Relaxed surfaces of PRhPt (F-43m)

Miller indices refer to the conventional cell with roughly a = 5.6 Å. A slab's termination, or an adsorbate's site, needn't be the most stable one. Unless it was free, the lattice is the bulk crystal's, which may come from another functional.

A (111) slab (5 P, 5 Pt and 5 Rh atoms), relaxed in r2SCAN with the first 5 atoms held:
15
Lattice="3.9584 0 0 -1.9792 3.4281 0 0 0 28.8842" pbc="T T F"
Pt 1.979 1.143 12.018
Rh 0 2.285 13.634
P 1.979 1.143 14.442
Pt 0 0 15.25
Rh 1.979 1.143 16.866
Rh 1.979 1.143 7.371
P 0 0 7.875
Pt 0 2.285 8.821
Rh 0 0 10.393
P 0 2.285 11.168
P 0 0 17.695
Pt 0 2.285 18.503
Rh 0 0 20.051
P 0 2.285 20.963
Pt 1.979 1.143 21.432

A (100) slab (12 P, 12 Pt and 12 Rh atoms), relaxed in r2SCAN:
36
Lattice="5.5981 0 0 0 5.5981 0 0 0 31.1342" pbc="T T F"
P 0 0 7.404
Rh 1.381 1.381 8.604
Pt 4.177 1.421 8.564
Pt 1.421 4.177 8.564
Rh 4.217 4.217 8.604
P 2.799 0 9.846
P 0 2.799 9.846
Pt 1.399 1.399 11.381
Rh 4.192 1.406 11.402
Rh 1.406 4.192 11.402
Pt 4.199 4.199 11.381
P 0 0 12.725
P 2.799 2.799 12.728
Rh 1.399 1.399 14.165
Pt 4.199 1.399 14.183
Pt 1.399 4.199 14.183
Rh 4.199 4.199 14.165
P 2.799 0 15.567
P 0 2.799 15.567
Pt 1.4 1.4 16.951
Rh 4.198 1.4 16.97
Rh 1.4 4.198 16.97
Pt 4.198 4.198 16.951
P 0 0 18.406
P 2.799 2.799 18.409
Rh 1.393 1.393 19.732
Rh 4.205 4.205 19.732
Pt 4.198 1.4 19.753
Pt 1.4 4.198 19.753
P 2.799 0 21.288
P 0 2.799 21.288
Rh 4.18 1.418 22.53
Rh 1.418 4.18 22.53
Pt 1.378 1.378 22.57
Pt 4.22 4.22 22.57
P 2.799 2.799 23.73

A (110) slab (8 P, 8 Pt and 8 Rh atoms), relaxed in r2SCAN:
24
Lattice="3.9584 0 0 0 5.5981 0 0 0 28.1945" pbc="T T F"
P 0 0.074 7.134
Rh 1.979 1.466 7.276
Pt 1.979 4.413 7.329
P 1.979 2.812 9.08
Pt 0 1.342 9.181
Rh 0 4.121 9.212
Rh 1.979 1.389 11.145
P 0 5.561 11.1
Pt 1.979 4.18 11.174
Pt 0 1.34 13.107
P 1.979 2.748 13.104
Rh 0 4.142 13.134
Rh 1.979 1.343 15.06
Pt 1.979 4.139 15.088
P 0 5.547 15.09
Pt 0 1.381 17.021
Rh 0 4.188 17.049
P 1.979 2.762 17.094
Rh 1.979 1.322 18.982
Pt 1.979 4.141 19.013
P 0 0.013 19.114
Pt 0 1.614 20.866
Rh 0 4.265 20.919
P 1.979 2.873 21.06

A (331) slab (10 P, 10 Pt and 10 Rh atoms), relaxed in r2SCAN with the first 12 atoms held:
30
Lattice="3.9584 0 0 1.9792 8.6272 0 0 0 26.5407" pbc="T T F"
Rh 1.979 2.27 11.023
P 3.958 0.908 11.344
Pt 3.958 8.173 11.665
Rh 3.958 5.449 12.307
P 1.979 4.087 12.628
Pt 3.958 2.724 12.949
Rh 0 0 13.591
P 3.958 7.265 13.913
Pt 1.979 5.903 14.234
Rh 1.979 3.178 14.876
P 3.958 1.816 15.197
Pt 1.979 0.454 15.518
Rh 1.979 1.353 7.342
P 3.959 0.016 7.501
Pt 3.959 7.39 7.938
Rh 3.958 4.459 8.598
P 1.979 3.194 8.693
Pt 3.958 1.779 9.15
Rh 1.979 7.671 9.809
P 3.959 6.316 9.997
Pt 1.979 4.981 10.428
Rh 3.958 6.347 16.104
P 1.979 5.064 16.495
Pt 3.959 3.68 16.759
Rh 3.958 1.003 17.384
P 3.958 8.27 17.85
Pt 1.979 7.014 17.879
Rh 1.979 4.254 18.595
P 3.959 2.94 19.031
Pt 1.979 1.649 19.078
